Relaxed point defects in WSeS (P-3m1)

Each is one defect in a periodic cell, named by the atoms that it adds and removes. Nearby atoms may have rearranged, and its site needn't be the most stable one. Unless it was free, the lattice is the bulk crystal's, which may come from another functional.

One interstitial H atom (HS18Se18W18, atomic moments summing to 0.9 μB), loosely relaxed in r2SCAN+rVV10:
55
Lattice="9.7007 0 0 4.8503 8.401 0 0 0 12.8294" pbc="T T T"
S 1.62 0.933 1.525
S 4.853 0.932 1.525
S 8.087 0.93 1.525
S 3.236 3.733 1.525
S 6.47 3.732 1.526
S 9.703 3.732 1.525
S 4.854 6.533 1.527
S 8.087 6.535 1.526
S 11.32 6.533 1.528
W 3.233 1.862 3.053
W 6.467 1.86 3.052
W 9.699 1.86 3.052
W 4.849 4.662 3.053
W 8.083 4.663 3.052
W 11.316 4.661 3.053
W 6.466 7.463 3.053
W 9.7 7.463 3.053
W 12.934 7.462 3.054
Se 1.62 0.933 4.749
Se 4.854 0.932 4.749
Se 8.088 0.932 4.749
Se 3.237 3.732 4.748
Se 6.471 3.731 4.748
Se 9.702 3.731 4.747
Se 4.854 6.533 4.749
Se 8.087 6.534 4.747
Se 11.32 6.532 4.749
Se 3.244 1.858 8.034
Se 6.482 1.855 8.032
Se 9.71 1.854 8.029
Se 11.317 4.648 8.025
Se 4.855 4.658 8.024
Se 8.093 4.712 8.011
Se 12.941 7.413 7.987
Se 6.474 7.473 8.023
Se 9.715 7.472 8.029
W 8.108 0.791 9.742
W 1.63 0.926 9.73
W 4.864 0.928 9.73
H 8.083 2.808 9.711
W 3.241 3.733 9.727
W 6.481 3.783 9.736
W 9.706 3.771 9.737
W 4.852 6.526 9.725
W 11.335 6.516 9.726
W 8.097 6.559 9.728
S 9.715 1.85 11.264
S 3.244 1.86 11.253
S 6.479 1.851 11.261
S 4.848 4.663 11.263
S 8.092 4.723 11.286
S 11.326 4.654 11.264
S 12.94 7.394 11.301
S 6.47 7.467 11.257
S 9.717 7.468 11.254

One interstitial H atom (HS38Se38W38, charge +1), relaxed in r2SCAN+rVV10:
115
Lattice="-11.3175 -8.401 0 -12.9342 5.6007 0 -6.4671 0 -12.8294" pbc="T T T"
S -16.167 -7.468 -11.275
S -24.251 -4.667 -11.275
S -21.017 -4.667 -11.275
S -17.784 -4.667 -11.275
S -14.55 -4.667 -11.275
S -25.868 -1.866 -11.274
S -22.634 -1.867 -11.275
S -19.401 -1.867 -11.275
S -16.167 -1.867 -11.275
S -12.933 -1.867 -11.275
S -9.7 -1.867 -11.275
S -24.251 0.933 -11.275
S -21.017 0.933 -11.275
S -17.785 0.933 -11.274
S -14.55 0.933 -11.275
S -11.316 0.933 -11.274
S -8.083 0.933 -11.275
S -19.401 3.734 -11.275
S -16.168 3.734 -11.275
W -17.784 -6.534 -9.747
W -14.55 -6.534 -9.747
W -25.868 -3.734 -9.747
W -22.634 -3.734 -9.747
W -19.4 -3.734 -9.747
W -16.167 -3.734 -9.747
W -12.933 -3.734 -9.747
W -24.251 -0.933 -9.747
W -21.017 -0.934 -9.747
W -17.784 -0.934 -9.747
W -14.55 -0.934 -9.747
W -11.316 -0.934 -9.747
W -8.083 -0.934 -9.747
W -22.634 1.866 -9.747
W -19.401 1.867 -9.747
W -16.167 1.867 -9.747
W -12.933 1.867 -9.747
W -9.7 1.867 -9.747
W -17.784 4.667 -9.747
Se -21.02 -4.669 -8.05
Se -16.168 -7.47 -8.05
Se -17.785 -4.669 -8.05
Se -14.552 -4.669 -8.049
Se -11.318 -4.669 -8.049
Se -25.87 -1.869 -8.05
Se -22.636 -1.869 -8.05
Se -19.403 -1.869 -8.05
Se -16.169 -1.869 -8.049
Se -12.935 -1.87 -8.049
Se -9.702 -1.87 -8.049
Se -21.02 0.931 -8.049
Se -17.786 0.931 -8.049
Se -14.552 0.931 -8.049
Se -11.319 0.93 -8.05
Se -8.085 0.931 -8.05
Se -19.403 3.731 -8.049
Se -16.169 3.731 -8.049
Se -12.936 3.731 -8.05
Se -17.749 -6.553 -4.778
Se -14.532 -6.541 -4.771
Se -11.304 -6.538 -4.771
Se -22.628 -3.736 -4.774
Se -19.393 -3.707 -4.778
Se -16.157 -3.737 -4.774
Se -12.927 -3.742 -4.77
Se -9.694 -3.734 -4.771
Se -21.012 -0.927 -4.771
Se -17.775 -0.929 -4.771
Se -14.547 -0.94 -4.77
Se -11.316 -0.944 -4.771
Se -8.076 -0.939 -4.774
Se -4.836 -0.943 -4.77
Se -9.717 1.849 -4.777
Se -19.393 1.867 -4.77
Se -16.159 1.863 -4.772
Se -12.934 1.861 -4.771
Se -14.538 4.661 -4.77
W -12.92 -7.476 -3.07
W -21.029 -4.662 -3.061
W -17.76 -4.665 -3.061
W -14.548 -4.678 -3.07
W -11.31 -4.673 -3.071
W -8.079 -4.665 -3.07
W -22.622 -1.873 -3.069
W -19.396 -1.854 -3.067
W -16.167 -1.875 -3.069
W -12.933 -1.878 -3.07
W -9.696 -1.868 -3.069
W -6.46 -1.868 -3.069
W -17.778 0.933 -3.069
W -14.549 0.925 -3.07
W -11.326 0.918 -3.068
W -8.075 0.907 -3.061
W -4.826 0.918 -3.067
H -8.086 2.796 -3.115
W -16.156 3.724 -3.07
W -12.923 3.725 -3.069
S -14.533 -6.544 -1.538
S -11.305 -6.539 -1.541
S -22.634 -3.735 -1.531
S -19.394 -3.705 -1.518
S -16.155 -3.737 -1.532
S -12.929 -3.744 -1.542
S -9.696 -3.735 -1.541
S -6.46 -3.735 -1.54
S -21.013 -0.928 -1.537
S -17.777 -0.93 -1.538
S -14.549 -0.942 -1.541
S -11.319 -0.946 -1.539
S -8.078 -0.946 -1.531
S -4.836 -0.946 -1.538
S -9.723 1.843 -1.52
S -6.428 1.842 -1.518
S -16.161 1.861 -1.538
S -12.936 1.858 -1.539
S -14.54 4.659 -1.541

One interstitial H atom (HS38Se38W38, charge -1), relaxed in r2SCAN+rVV10:
115
Lattice="-11.3175 -8.401 0 -12.9342 5.6007 0 -6.4671 0 -12.8294" pbc="T T T"
S -16.177 -7.472 -11.263
S -24.253 -4.669 -11.271
S -21.017 -4.665 -11.275
S -17.785 -4.675 -11.261
S -14.553 -4.665 -11.273
S -25.869 -1.87 -11.274
S -22.635 -1.867 -11.273
S -19.4 -1.868 -11.27
S -16.168 -1.867 -11.27
S -12.934 -1.867 -11.27
S -9.695 -1.863 -11.262
S -24.252 0.935 -11.271
S -21.021 0.935 -11.273
S -17.782 0.935 -11.273
S -14.552 0.934 -11.27
S -11.318 0.929 -11.274
S -8.076 0.929 -11.263
S -19.401 3.744 -11.263
S -16.175 3.737 -11.261
W -14.555 -6.536 -9.753
W -19.401 1.87 -9.753
W -9.699 1.865 -9.754
W -17.785 -6.542 -9.72
W -25.868 -3.734 -9.742
W -22.634 -3.734 -9.745
W -19.403 -3.735 -9.742
W -16.167 -3.735 -9.74
W -12.937 -3.735 -9.743
W -24.253 -0.934 -9.745
W -21.019 -0.933 -9.745
W -17.784 -0.931 -9.744
W -14.551 -0.933 -9.742
W -11.319 -0.933 -9.741
W -8.078 -0.929 -9.721
W -22.635 1.866 -9.741
W -16.168 1.865 -9.74
W -12.933 1.865 -9.744
W -17.793 4.672 -9.72
Se -16.175 -7.471 -8.017
Se -21.018 -4.673 -8.048
Se -17.787 -4.662 -8.04
Se -14.553 -4.675 -8.046
Se -11.319 -4.67 -8.047
Se -25.874 -1.866 -8.049
Se -22.635 -1.867 -8.048
Se -19.402 -1.865 -8.048
Se -16.168 -1.866 -8.045
Se -12.936 -1.869 -8.045
Se -9.706 -1.87 -8.04
Se -21.014 0.937 -8.048
Se -17.789 0.938 -8.048
Se -14.549 0.933 -8.045
Se -11.311 0.935 -8.047
Se -8.081 0.931 -8.02
Se -19.402 3.741 -8.017
Se -16.162 3.731 -8.041
Se -12.932 3.733 -8.048
H -6.471 0.003 -6.382
Se -17.784 -6.544 -4.816
Se -14.545 -6.531 -4.791
Se -11.315 -6.532 -4.787
Se -22.637 -3.733 -4.786
Se -19.396 -3.739 -4.783
Se -16.172 -3.738 -4.783
Se -12.933 -3.732 -4.784
Se -9.698 -3.725 -4.785
Se -21.018 -0.934 -4.786
Se -17.784 -0.935 -4.783
Se -14.551 -0.934 -4.784
Se -11.311 -0.935 -4.782
Se -8.075 -0.929 -4.816
Se -4.854 -0.931 -4.814
Se -19.399 1.861 -4.791
Se -16.168 1.873 -4.783
Se -12.936 1.867 -4.783
Se -9.706 1.87 -4.791
Se -14.558 4.665 -4.784
W -12.932 -7.468 -3.091
W -21.017 -4.666 -3.091
W -17.785 -4.671 -3.076
W -14.551 -4.667 -3.09
W -11.314 -4.666 -3.088
W -8.084 -4.666 -3.091
W -22.635 -1.867 -3.089
W -19.402 -1.87 -3.087
W -16.167 -1.869 -3.086
W -12.933 -1.866 -3.086
W -9.696 -1.865 -3.077
W -6.466 -1.858 -3.112
W -17.782 0.934 -3.09
W -14.552 0.933 -3.086
W -11.318 0.933 -3.089
W -8.075 0.928 -3.113
W -4.857 0.929 -3.112
W -16.169 3.735 -3.077
W -12.936 3.736 -3.088
S -14.556 -6.539 -1.57
S -11.318 -6.534 -1.562
S -22.634 -3.735 -1.561
S -19.404 -3.735 -1.558
S -16.164 -3.736 -1.557
S -12.933 -3.735 -1.561
S -9.698 -3.736 -1.558
S -6.466 -3.726 -1.571
S -21.018 -0.933 -1.561
S -17.786 -0.933 -1.561
S -14.551 -0.934 -1.558
S -11.318 -0.931 -1.557
S -8.074 -0.928 -1.568
S -4.858 -0.929 -1.568
S -16.169 1.865 -1.556
S -12.933 1.868 -1.561
S -9.693 1.863 -1.571
S -6.467 1.856 -1.568
S -14.55 4.671 -1.558

One interstitial H atom (HS18Se18W18, atomic moments summing to 0.9 μB), relaxed in HSE06:
55
Lattice="9.7007 0 0 4.8503 8.401 0 0 0 12.8294" pbc="T T T"
S 1.618 0.932 1.561
S 4.852 0.932 1.561
S 8.086 0.93 1.561
S 3.235 3.732 1.562
S 6.469 3.732 1.561
S 9.701 3.732 1.561
S 4.853 6.532 1.563
S 8.085 6.535 1.562
S 11.318 6.532 1.563
W 3.231 1.86 3.069
W 6.465 1.86 3.068
W 9.698 1.86 3.068
W 4.848 4.661 3.069
W 8.081 4.662 3.068
W 11.314 4.661 3.069
W 6.465 7.463 3.069
W 9.698 7.463 3.069
W 12.932 7.461 3.069
Se 1.619 0.933 4.743
Se 4.854 0.933 4.743
Se 8.087 0.932 4.743
Se 3.237 3.732 4.742
Se 6.471 3.732 4.742
Se 9.703 3.732 4.742
Se 4.854 6.533 4.742
Se 8.087 6.535 4.742
Se 11.32 6.533 4.742
Se 3.243 1.855 8.045
Se 4.863 4.646 8.033
Se 11.319 4.641 8.026
Se 8.09 4.737 8.012
Se 12.942 7.383 7.987
Se 6.463 7.479 8.035
Se 9.72 7.475 8.038
Se 6.497 1.852 8.054
Se 9.687 1.856 8.056
W 8.101 0.738 9.73
W 1.625 0.93 9.718
W 4.87 0.929 9.719
H 8.102 2.893 9.661
W 3.242 3.731 9.714
W 6.499 3.781 9.719
W 9.701 3.793 9.72
W 4.854 6.512 9.711
W 11.339 6.502 9.71
W 8.095 6.574 9.712
S 3.243 1.858 11.221
S 6.497 1.851 11.215
S 9.692 1.855 11.212
S 11.328 4.648 11.235
S 4.857 4.652 11.228
S 6.463 7.473 11.222
S 9.723 7.469 11.219
S 8.09 4.747 11.255
S 12.941 7.359 11.276

One S vacancy (S37Se38W38), relaxed in r2SCAN+rVV10:
113
Lattice="-11.3175 -8.401 0 -12.9342 5.6007 0 -6.4671 0 -12.8294" pbc="T T T"
S -16.167 -7.469 -11.268
S -24.252 -4.673 -11.266
S -21.019 -4.669 -11.268
S -17.784 -4.668 -11.268
S -14.55 -4.667 -11.268
S -25.867 -1.87 -11.268
S -22.635 -1.869 -11.268
S -19.401 -1.867 -11.268
S -16.165 -1.865 -11.267
S -12.934 -1.865 -11.267
S -9.702 -1.866 -11.268
S -24.251 0.934 -11.268
S -21.018 0.933 -11.267
S -17.782 0.933 -11.267
S -14.546 0.935 -11.265
S -11.322 0.935 -11.266
S -8.085 0.933 -11.268
S -19.4 3.733 -11.267
S -16.166 3.731 -11.267
W -17.784 -6.535 -9.741
W -14.55 -6.535 -9.741
W -25.866 -3.736 -9.738
W -22.636 -3.736 -9.739
W -19.402 -3.735 -9.741
W -16.167 -3.734 -9.741
W -12.933 -3.734 -9.74
W -24.251 -0.934 -9.74
W -21.018 -0.935 -9.74
W -17.784 -0.934 -9.739
W -14.55 -0.933 -9.737
W -11.317 -0.933 -9.738
W -8.084 -0.935 -9.74
W -22.634 1.867 -9.74
W -19.4 1.865 -9.74
W -16.165 1.865 -9.737
W -12.934 1.866 -9.732
W -9.702 1.866 -9.739
W -17.783 4.666 -9.74
Se -16.166 -7.468 -8.044
Se -21.018 -4.668 -8.043
Se -17.784 -4.668 -8.045
Se -14.55 -4.668 -8.043
Se -11.316 -4.668 -8.043
Se -25.867 -1.867 -8.043
Se -22.635 -1.868 -8.043
Se -19.401 -1.868 -8.043
Se -16.167 -1.868 -8.042
Se -12.933 -1.868 -8.041
Se -9.699 -1.868 -8.042
Se -21.017 0.932 -8.043
Se -17.784 0.932 -8.041
Se -14.551 0.932 -8.037
Se -11.315 0.932 -8.038
Se -8.083 0.932 -8.044
Se -19.4 3.732 -8.043
Se -16.167 3.733 -8.041
Se -12.933 3.734 -8.038
Se -17.784 -6.535 -4.849
Se -14.565 -6.55 -4.765
Se -19.378 -3.74 -4.766
Se -16.187 -3.738 -4.766
Se -8.088 -0.913 -4.767
Se -4.841 -0.91 -4.765
Se -9.684 1.849 -4.766
Se -11.321 -6.537 -4.738
Se -22.63 -3.738 -4.742
Se -12.936 -3.735 -4.743
Se -9.698 -3.731 -4.738
Se -21.015 -0.937 -4.738
Se -17.784 -0.933 -4.738
Se -14.555 -0.935 -4.735
Se -11.316 -0.934 -4.738
Se -19.399 1.871 -4.742
Se -16.164 1.873 -4.735
Se -12.928 1.861 -4.734
Se -14.549 4.667 -4.737
W -20.987 -4.686 -3.067
W -17.782 -4.746 -3.11
W -14.576 -4.683 -3.067
W -6.466 -1.835 -3.068
W -8.014 0.971 -3.109
W -4.918 0.975 -3.11
W -12.949 -7.469 -3.046
W -11.318 -4.668 -3.044
W -8.08 -4.666 -3.043
W -22.633 -1.871 -3.043
W -19.392 -1.88 -3.047
W -16.177 -1.88 -3.046
W -12.936 -1.87 -3.042
W -9.692 -1.854 -3.048
W -17.783 0.937 -3.043
W -14.55 0.932 -3.037
W -11.299 0.93 -3.044
W -16.172 3.749 -3.045
W -12.929 3.73 -3.042
S -14.632 -6.536 -1.549
S -11.327 -6.537 -1.519
S -19.356 -3.805 -1.549
S -16.209 -3.804 -1.549
S -22.609 -3.749 -1.528
S -12.954 -3.748 -1.528
S -9.694 -3.724 -1.519
S -6.465 -3.707 -1.528
S -21.011 -0.943 -1.519
S -17.785 -0.938 -1.517
S -14.558 -0.946 -1.514
S -11.31 -0.934 -1.516
S -8.044 -0.863 -1.549
S -4.888 -0.861 -1.548
S -16.172 1.879 -1.515
S -12.918 1.863 -1.515
S -9.615 1.862 -1.547
S -14.552 4.67 -1.516

One S vacancy (S37Se38W38, charge -2), relaxed in r2SCAN+rVV10:
113
Lattice="-11.3175 -8.401 0 -12.9342 5.6007 0 -6.4671 0 -12.8294" pbc="T T T"
S -16.167 -7.471 -11.275
S -24.252 -4.677 -11.274
S -21.02 -4.673 -11.277
S -17.784 -4.672 -11.275
S -14.55 -4.67 -11.276
S -25.868 -1.872 -11.274
S -22.636 -1.872 -11.275
S -19.401 -1.87 -11.276
S -16.165 -1.869 -11.274
S -12.934 -1.869 -11.274
S -9.703 -1.87 -11.273
S -24.253 0.93 -11.274
S -21.017 0.93 -11.275
S -17.781 0.932 -11.276
S -14.546 0.931 -11.271
S -11.321 0.93 -11.273
S -8.086 0.93 -11.275
S -19.4 3.732 -11.278
S -16.166 3.729 -11.277
W -17.784 -6.54 -9.745
W -14.551 -6.537 -9.746
W -25.87 -3.741 -9.746
W -22.635 -3.739 -9.746
W -19.403 -3.737 -9.748
W -16.166 -3.737 -9.746
W -12.935 -3.735 -9.744
W -24.252 -0.937 -9.745
W -21.019 -0.938 -9.747
W -17.784 -0.935 -9.747
W -14.548 -0.937 -9.743
W -11.32 -0.937 -9.743
W -8.083 -0.938 -9.746
W -22.634 1.862 -9.745
W -19.4 1.865 -9.747
W -16.166 1.865 -9.745
W -12.932 1.862 -9.738
W -9.704 1.863 -9.746
W -17.783 4.663 -9.746
Se -16.167 -7.472 -8.045
Se -21.019 -4.671 -8.046
Se -17.785 -4.671 -8.05
Se -14.551 -4.673 -8.045
Se -11.318 -4.673 -8.044
Se -25.869 -1.873 -8.045
Se -22.635 -1.872 -8.047
Se -19.402 -1.869 -8.046
Se -16.168 -1.871 -8.047
Se -12.934 -1.871 -8.042
Se -9.7 -1.873 -8.046
Se -21.017 0.928 -8.047
Se -17.784 0.93 -8.047
Se -14.551 0.929 -8.043
Se -11.314 0.928 -8.039
Se -8.084 0.928 -8.047
Se -19.4 3.73 -8.047
Se -16.168 3.73 -8.043
Se -12.934 3.731 -8.045
Se -17.782 -6.522 -4.883
Se -14.593 -6.564 -4.764
Se -11.336 -6.548 -4.753
Se -22.636 -3.755 -4.758
Se -19.412 -3.724 -4.816
Se -16.156 -3.719 -4.817
Se -12.935 -3.749 -4.759
Se -9.7 -3.744 -4.753
Se -21.028 -0.948 -4.765
Se -17.782 -0.942 -4.773
Se -14.539 -0.935 -4.754
Se -8.084 -0.945 -4.796
Se -4.841 -0.946 -4.792
Se -19.398 1.836 -4.777
Se -9.656 1.837 -4.76
Se -16.155 1.863 -4.753
Se -11.305 -0.939 -4.747
Se -12.912 1.855 -4.747
Se -14.554 4.662 -4.744
W -17.777 -4.68 -3.194
W -12.961 -7.478 -3.06
W -20.979 -4.667 -3.087
W -14.589 -4.667 -3.089
W -11.32 -4.681 -3.057
W -8.079 -4.687 -3.065
W -22.645 -1.883 -3.062
W -19.398 -1.888 -3.086
W -16.166 -1.886 -3.081
W -12.925 -1.883 -3.059
W -9.677 -1.871 -3.061
W -6.466 -1.89 -3.096
W -17.78 0.922 -3.071
W -14.538 0.926 -3.051
W -11.287 0.92 -3.059
W -7.92 0.874 -3.115
W -5.007 0.884 -3.113
W -16.181 3.732 -3.06
W -12.933 3.72 -3.052
S -14.683 -6.559 -1.591
S -19.339 -3.8 -1.579
S -16.225 -3.8 -1.571
S -17.782 -0.955 -1.556
S -9.564 1.838 -1.59
S -11.339 -6.548 -1.53
S -22.612 -3.758 -1.544
S -12.958 -3.761 -1.545
S -9.692 -3.744 -1.535
S -6.463 -3.748 -1.548
S -21.015 -0.963 -1.543
S -14.55 -0.96 -1.536
S -11.297 -0.943 -1.532
S -8.014 -0.92 -1.533
S -4.912 -0.919 -1.536
S -16.17 1.861 -1.533
S -12.907 1.854 -1.525
S -14.564 4.665 -1.529

One S vacancy (S37Se38W38, charge -1, atomic moments summing to 0.9 μB), relaxed in r2SCAN+rVV10:
113
Lattice="-11.3175 -8.401 0 -12.9342 5.6007 0 -6.4671 0 -12.8294" pbc="T T T"
S -16.168 -7.468 -11.269
S -24.252 -4.674 -11.269
S -21.02 -4.669 -11.269
S -17.785 -4.668 -11.268
S -14.551 -4.667 -11.269
S -25.868 -1.869 -11.269
S -22.636 -1.869 -11.269
S -19.402 -1.867 -11.269
S -16.166 -1.866 -11.268
S -12.934 -1.866 -11.268
S -9.703 -1.867 -11.267
S -24.252 0.933 -11.268
S -21.018 0.933 -11.268
S -17.782 0.933 -11.268
S -14.547 0.934 -11.266
S -11.322 0.934 -11.266
S -8.086 0.933 -11.268
S -19.401 3.733 -11.268
S -16.166 3.731 -11.269
W -17.785 -6.535 -9.74
W -14.55 -6.535 -9.741
W -25.867 -3.737 -9.74
W -22.636 -3.736 -9.74
W -19.403 -3.735 -9.74
W -16.168 -3.734 -9.74
W -12.934 -3.734 -9.74
W -24.252 -0.935 -9.74
W -21.019 -0.935 -9.74
W -17.784 -0.934 -9.74
W -14.55 -0.933 -9.738
W -11.319 -0.933 -9.737
W -8.084 -0.934 -9.74
W -22.635 1.866 -9.74
W -19.401 1.866 -9.74
W -16.166 1.866 -9.739
W -12.934 1.866 -9.733
W -9.703 1.866 -9.739
W -17.783 4.666 -9.741
Se -16.167 -7.469 -8.043
Se -21.019 -4.668 -8.042
Se -17.785 -4.668 -8.043
Se -14.551 -4.669 -8.042
Se -11.317 -4.669 -8.042
Se -25.869 -1.868 -8.042
Se -22.635 -1.869 -8.042
Se -19.402 -1.867 -8.042
Se -16.168 -1.868 -8.041
Se -12.934 -1.869 -8.04
Se -9.7 -1.869 -8.041
Se -21.018 0.932 -8.042
Se -17.784 0.932 -8.042
Se -14.552 0.932 -8.037
Se -11.316 0.932 -8.037
Se -8.084 0.932 -8.042
Se -19.4 3.732 -8.043
Se -16.167 3.733 -8.041
Se -12.934 3.734 -8.039
Se -17.791 -6.511 -4.851
Se -14.584 -6.547 -4.753
Se -19.406 -3.719 -4.791
Se -16.16 -3.711 -4.795
Se -17.785 -0.927 -4.75
Se -8.092 -0.928 -4.783
Se -4.847 -0.912 -4.768
Se -19.402 1.861 -4.755
Se -9.677 1.855 -4.759
Se -11.332 -6.535 -4.739
Se -22.633 -3.739 -4.74
Se -12.938 -3.734 -4.744
Se -9.704 -3.731 -4.74
Se -21.026 -0.934 -4.745
Se -14.547 -0.922 -4.74
Se -11.315 -0.928 -4.739
Se -16.163 1.88 -4.738
Se -12.923 1.87 -4.735
Se -14.554 4.674 -4.733
W -17.767 -4.68 -3.151
W -20.984 -4.674 -3.068
W -14.584 -4.667 -3.07
W -19.398 -1.873 -3.064
W -16.171 -1.871 -3.06
W -9.688 -1.856 -3.052
W -6.473 -1.853 -3.078
W -17.784 0.939 -3.052
W -7.978 0.913 -3.116
W -4.97 0.947 -3.099
W -12.957 -7.464 -3.045
W -11.322 -4.666 -3.045
W -8.084 -4.667 -3.05
W -22.641 -1.867 -3.046
W -12.934 -1.866 -3.046
W -14.547 0.941 -3.04
W -11.296 0.933 -3.049
W -12.933 3.735 -3.04
W -16.181 3.752 -3.047
S -14.659 -6.538 -1.559
S -19.347 -3.788 -1.56
S -9.59 1.851 -1.564
S -11.335 -6.533 -1.518
S -16.211 -3.783 -1.55
S -22.61 -3.746 -1.531
S -12.956 -3.744 -1.531
S -9.696 -3.725 -1.522
S -6.468 -3.718 -1.534
S -21.014 -0.942 -1.526
S -17.786 -0.936 -1.532
S -14.556 -0.94 -1.521
S -11.306 -0.93 -1.52
S -8.034 -0.888 -1.534
S -4.907 -0.879 -1.538
S -16.175 1.881 -1.519
S -12.915 1.868 -1.515
S -14.561 4.676 -1.516

One S vacancy (S17Se18W18, charge -1, atomic moments summing to 0.9 μB), relaxed in HSE06:
53
Lattice="9.7007 0 0 4.8503 8.401 0 0 0 12.8294" pbc="T T T"
S 1.612 0.937 1.576
S 4.85 0.936 1.575
S 8.085 0.936 1.576
S 3.23 3.733 1.574
S 6.467 3.733 1.574
S 9.7 3.73 1.575
S 4.848 6.536 1.575
S 8.082 6.535 1.575
S 11.317 6.535 1.576
W 3.228 1.863 3.085
W 6.463 1.862 3.085
W 9.695 1.864 3.09
W 4.845 4.664 3.082
W 8.08 4.664 3.084
W 11.311 4.663 3.084
W 6.462 7.465 3.084
W 9.696 7.466 3.083
W 12.93 7.465 3.085
Se 1.618 0.933 4.761
Se 4.85 0.935 4.76
Se 8.082 0.933 4.762
Se 3.234 3.735 4.758
Se 6.466 3.735 4.758
Se 9.7 3.737 4.762
Se 4.851 6.533 4.758
Se 8.084 6.536 4.758
Se 11.316 6.535 4.758
Se 9.696 1.89 8.033
Se 3.208 1.847 8.111
Se 6.49 1.846 8.105
Se 4.857 4.648 8.097
Se 8.075 4.694 8.071
Se 11.331 4.684 8.067
Se 6.476 7.491 8.089
Se 9.705 7.479 8.116
Se 12.928 7.467 8.071
W 1.522 0.944 9.744
W 8.19 0.896 9.724
W 9.718 3.746 9.691
W 4.853 6.544 9.748
W 4.858 0.935 9.778
W 3.22 3.727 9.764
W 6.5 3.732 9.763
W 8.087 6.55 9.771
W 11.333 6.537 9.77
S 6.557 1.849 11.243
S 3.162 1.858 11.259
S 8.127 4.627 11.252
S 11.294 4.626 11.264
S 4.857 4.658 11.254
S 6.423 7.502 11.269
S 9.708 7.468 11.282
S 12.983 7.483 11.278

One S vacancy (S17Se18W18, charge -2), relaxed in HSE06:
53
Lattice="9.7007 0 0 4.8503 8.401 0 0 0 12.8294" pbc="T T T"
S 1.616 0.94 1.586
S 4.853 0.939 1.58
S 8.084 0.934 1.585
S 3.229 3.733 1.581
S 6.466 3.735 1.581
S 9.7 3.73 1.58
S 4.85 6.541 1.581
S 8.085 6.537 1.584
S 11.317 6.537 1.587
W 3.238 1.865 3.095
W 6.461 1.863 3.096
W 9.694 1.867 3.099
W 4.844 4.674 3.089
W 8.083 4.665 3.092
W 11.31 4.662 3.094
W 6.462 7.466 3.093
W 9.697 7.475 3.093
W 12.935 7.465 3.096
Se 1.62 0.937 4.771
Se 4.853 0.941 4.781
Se 8.083 0.933 4.776
Se 3.236 3.737 4.771
Se 6.464 3.742 4.768
Se 9.699 3.738 4.773
Se 4.853 6.537 4.774
Se 8.085 6.538 4.77
Se 11.315 6.539 4.772
Se 9.703 1.904 8.007
Se 3.194 1.844 8.116
Se 6.523 1.839 8.119
Se 4.849 4.626 8.071
Se 8.064 4.714 8.052
Se 11.328 4.695 8.057
Se 6.473 7.484 8.075
Se 9.705 7.495 8.11
Se 12.932 7.466 8.058
W 9.685 3.769 9.648
W 1.469 0.9 9.744
W 8.275 0.858 9.739
W 6.503 3.761 9.748
W 4.847 6.512 9.731
W 4.863 0.943 9.765
W 3.212 3.739 9.754
W 11.336 6.546 9.757
W 8.081 6.555 9.762
S 3.138 1.849 11.234
S 6.595 1.85 11.215
S 8.127 4.635 11.248
S 11.269 4.625 11.244
S 4.85 4.643 11.25
S 6.402 7.472 11.277
S 9.71 7.481 11.269
S 13 7.454 11.287
